Relaxed structures: P6/mmm ScB2(10-11) on Ccce AuSn4(010)

3 cells of ScB2(10-11) on 1 of AuSn4(010), with [01-1-1] along [001]; the film is strained by +3.5% and −2.2% in the plane and −0.1% along its normal. The learned potential PET-MAD placed the film on the substrate, for up to three pairs of terminations. DFT then relaxed up to 6 Å on each side of the interface, with the rest of the substrate held and the rest of the film rigid, and the same atoms of each slab alone.

The interface (4 Au, 36 B, 18 Sc and 16 Sn atoms), relaxed in r2SCAN+rVV10:
74
Lattice="6.5157 0 0 0 6.5326 0 0 0 35.84" pbc="T T F"
Au 6.513 6.525 6.562
Sn 4.656 1.823 6.947
Sn 1.854 4.697 6.942
Sn 1.807 1.851 7.003
Sn 4.698 4.671 7.007
Sn 1.076 1.083 9.808
Sn 4.334 2.194 9.838
Sn 2.18 4.349 9.839
Sn 5.443 5.458 9.809
Au 3.258 0 11.362
Au 0 3.266 11.362
Sn 5.486 0.988 12.808
Sn 2.183 2.18 12.932
Sn 4.32 4.355 12.893
Sn 1.096 5.425 12.928
Sn 4.832 0.556 15.593
Au 2.43 1.867 15.705
Sn 3.737 4.277 15.945
Sn 1.258 5.945 15.896
Sn 6.491 3.091 16.026
B 2.064 0.309 18.2
B 4.23 4.648 18.246
Sc 3.901 2.112 18.34
B 6.416 2.496 18.286
Sc 1.707 4.262 18.386
Sc 6.038 6.477 18.374
B 1.356 1.756 18.836
B 5.696 3.959 18.85
B 3.524 6.128 18.789
B 4.35 0.423 20.207
B 2.193 2.588 20.213
B 0.014 4.786 20.222
Sc 1.815 0.045 20.592
Sc 6.16 2.235 20.591
Sc 3.972 4.412 20.595
B 3.661 1.9 20.921
B 1.49 4.08 20.919
B 5.831 6.263 20.921
B 0.121 0.533 22.371
B 4.466 2.709 22.37
B 2.295 4.889 22.371
Sc 4.124 0.191 22.706
Sc 1.951 2.365 22.707
Sc 6.294 4.541 22.706
B 5.949 2.02 23.077
B 3.777 4.197 23.077
B 1.605 6.375 23.077
B 2.419 0.657 24.515
B 0.247 2.835 24.515
B 4.59 5.012 24.515
Sc 6.41 0.3 24.866
Sc 4.238 2.478 24.866
Sc 2.066 4.655 24.866
B 1.728 2.142 25.216
B 6.072 4.319 25.216
B 3.9 6.497 25.216
B 4.695 0.762 26.673
B 2.523 2.94 26.673
B 0.351 5.117 26.673
Sc 2.176 0.412 26.961
Sc 0.005 2.589 26.961
Sc 4.348 4.767 26.961
B 6.16 0.053 27.375
B 3.988 2.231 27.375
B 1.817 4.408 27.375
B 0.5 0.908 28.852
B 4.843 3.086 28.852
B 2.672 5.263 28.852
Sc 4.48 0.541 29.198
Sc 2.308 2.719 29.198
Sc 0.136 4.896 29.198
B 1.992 0.228 29.303
B 6.336 2.406 29.303
B 4.164 4.583 29.303

The strained slab of P6/mmm ScB2(10-11) alone (36 B and 18 Sc atoms), relaxed in r2SCAN+rVV10:
54
Lattice="6.5157 0 0 0 6.5326 0 0 0 25.6" pbc="T T F"
B 2.006 0.265 7.295
B 6.35 2.442 7.295
B 4.178 4.62 7.295
Sc 3.857 2.121 7.388
Sc 1.685 4.299 7.388
Sc 6.029 6.476 7.388
B 1.329 1.763 7.762
B 5.673 3.94 7.762
B 3.501 6.118 7.762
B 4.364 0.45 9.215
B 2.192 2.628 9.215
B 0.02 4.806 9.215
Sc 1.816 0.073 9.616
Sc 6.16 2.251 9.616
Sc 3.988 4.428 9.616
B 3.656 1.917 9.92
B 1.484 4.095 9.92
B 5.827 6.273 9.92
B 0.114 0.543 11.373
B 4.458 2.721 11.373
B 2.286 4.898 11.373
Sc 4.11 0.195 11.707
Sc 1.938 2.372 11.707
Sc 6.282 4.55 11.707
B 5.936 2.025 12.083
B 3.764 4.203 12.083
B 1.592 6.38 12.083
B 2.405 0.663 13.521
B 0.233 2.84 13.521
B 4.577 5.018 13.521
Sc 6.396 0.306 13.872
Sc 4.225 2.483 13.872
Sc 2.053 4.661 13.872
B 1.715 2.147 14.222
B 6.059 4.325 14.222
B 3.887 6.502 14.222
B 4.681 0.768 15.678
B 2.51 2.945 15.678
B 0.338 5.123 15.678
Sc 2.163 0.417 15.966
Sc 6.507 2.595 15.966
Sc 4.335 4.772 15.966
B 6.147 0.059 16.381
B 3.975 2.236 16.381
B 1.803 4.414 16.381
B 0.487 0.913 17.857
B 4.83 3.091 17.857
B 2.658 5.269 17.857
Sc 4.467 0.547 18.203
Sc 2.295 2.724 18.203
Sc 0.123 4.902 18.203
B 1.979 0.234 18.309
B 6.323 2.411 18.309
B 4.151 4.588 18.309
